Relaxed structures: CaI2 on HfSSe

In the stack, the two sheets are strained by up to about 3% to share a cell.

The stack (Ca9Hf13I18S13Se13), relaxed in r2SCAN+rVV10:
66
Lattice="13.3731 0 0 6.6866 11.5815 0 0 0 24.1943" pbc="T T F"
S 7.713 0.299 7.009
S 4.117 1.189 7.009
S 13.889 2.079 7.007
S 10.284 2.972 7.008
S 6.686 3.861 7.011
S 3.089 4.752 7.01
S 12.86 5.643 7.01
S 9.258 6.531 7.01
S 5.658 7.421 7.009
S 15.429 8.315 7.01
S 11.83 9.205 7.01
S 8.23 10.095 7.008
S 18.001 10.987 7.007
Hf 0 0 8.382
Hf 9.773 0.892 8.383
Hf 6.172 1.782 8.387
Hf 2.572 2.672 8.385
Hf 12.345 3.563 8.384
Hf 8.745 4.454 8.387
Hf 5.143 5.345 8.387
Hf 14.916 6.236 8.387
Hf 11.316 7.127 8.388
Hf 7.715 8.018 8.385
Hf 17.488 8.909 8.384
Hf 13.887 9.8 8.387
Hf 10.287 10.69 8.386
Se 2.055 0.59 9.977
Se 11.833 1.485 9.968
Se 8.233 2.378 9.985
Se 4.629 3.265 9.989
Se 14.404 4.154 9.982
Se 10.805 5.048 9.986
Se 7.2 5.94 9.989
Se 16.972 6.831 9.988
Se 13.374 7.721 9.992
Se 9.77 8.611 9.988
Se 6.168 9.504 9.975
Se 15.945 10.398 9.98
Se 12.345 11.284 9.99
I 2.541 1.462 13.644
I 6.994 1.455 13.637
I 4.769 5.318 13.635
I 9.223 5.318 13.637
I 13.68 5.321 13.638
I 7.003 9.176 13.645
I 11.456 9.178 13.634
I 15.912 9.172 13.64
I 11.45 1.456 13.652
Ca 0.31 0.17 15.421
Ca 4.769 0.169 15.42
Ca 9.224 0.169 15.421
Ca 2.539 4.032 15.42
Ca 6.997 4.031 15.42
Ca 11.454 4.032 15.421
Ca 4.767 7.89 15.42
Ca 9.226 7.89 15.42
Ca 13.683 7.891 15.42
I 4.768 2.744 17.201
I 9.225 2.744 17.2
I 13.683 2.744 17.2
I 6.996 6.604 17.2
I 11.454 6.604 17.2
I 15.912 6.604 17.201
I 9.225 10.465 17.2
I 13.683 10.465 17.201
I 18.141 10.464 17.2
